Relaxed crystal structures

CeFeCo (Imma), relaxed in r2SCAN:
{"group": "Imma", "cell": {"a": 4.918, "b": 5.436, "c": 7.154}, "sites": [["Ce", "4e", 0, 0.25, 0.6279], ["Fe", "4c", 0.25, 0.25, 0.25], ["Co", "4a", 0, 0, 0]]}

MgFeIr (Imma), relaxed in r2SCAN:
{"group": "Imma", "cell": {"a": 4.938, "b": 5.508, "c": 6.785}, "sites": [["Mg", "4e", 0, 0.25, 0.6327], ["Fe", "4c", 0.25, 0.25, 0.25], ["Ir", "4a", 0, 0, 0]]}

ZrFeAl (Amm2), relaxed in r2SCAN:
{"group": "Amm2", "cell": {"a": 8.466, "b": 5.165, "c": 8.872}, "sites": [["Zr", "4c", 0.1802, 0, 0], ["Zr", "4c", 0.3055, 0, 0.3339], ["Fe", "2a", 0, 0, 0.4983], ["Fe", "2b", 0.5, 0, 0.834], ["Fe", "4d", 0, 0.2403, 0.2557], ["Al", "4c", 0.2419, 0, 0.6733], ["Al", "4e", 0.5, 0.2451, 0.078]]}

YFeAl (Imma), relaxed in r2SCAN:
{"group": "Imma", "cell": {"a": 5.379, "b": 5.496, "c": 7.578}, "sites": [["Y", "4e", 0, 0.25, 0.6218], ["Fe", "4c", 0.25, 0.25, 0.25], ["Al", "4a", 0, 0, 0]]}

NbFeAl (Amm2), relaxed in r2SCAN:
{"group": "Amm2", "cell": {"a": 8.182, "b": 4.982, "c": 8.55}, "sites": [["Nb", "4c", 0.1846, 0, 0], ["Nb", "4c", 0.3086, 0, 0.3312], ["Fe", "2a", 0, 0, 0.4962], ["Fe", "2b", 0.5, 0, 0.8306], ["Fe", "4d", 0, 0.2401, 0.2546], ["Al", "4c", 0.2423, 0, 0.6717], ["Al", "4e", 0.5, 0.244, 0.0761]]}

ZrFeCo (Imma), relaxed in r2SCAN:
{"group": "Imma", "cell": {"a": 4.907, "b": 5.125, "c": 6.894}, "sites": [["Zr", "4e", 0, 0.25, 0.6227], ["Fe", "4c", 0.25, 0.25, 0.25], ["Co", "4a", 0, 0, 0]]}

ZrVFe (Amm2), relaxed in r2SCAN:
{"group": "Amm2", "cell": {"a": 8.362, "b": 5.129, "c": 8.799}, "sites": [["Zr", "4c", 0.1904, 0, 0], ["Zr", "4c", 0.3172, 0, 0.3319], ["V", "4c", 0.2545, 0, 0.6652], ["V", "4d", 0, 0.2447, 0.2563], ["Fe", "2a", 0, 0, 0.5025], ["Fe", "2b", 0.5, 0, 0.8362], ["Fe", "4e", 0.5, 0.2446, 0.0811]]}

LaFeCo (Imma), relaxed in r2SCAN:
{"group": "Imma", "cell": {"a": 5.104, "b": 5.606, "c": 7.265}, "sites": [["La", "4e", 0, 0.25, 0.6251], ["Fe", "4c", 0.25, 0.25, 0.25], ["Co", "4a", 0, 0, 0]]}
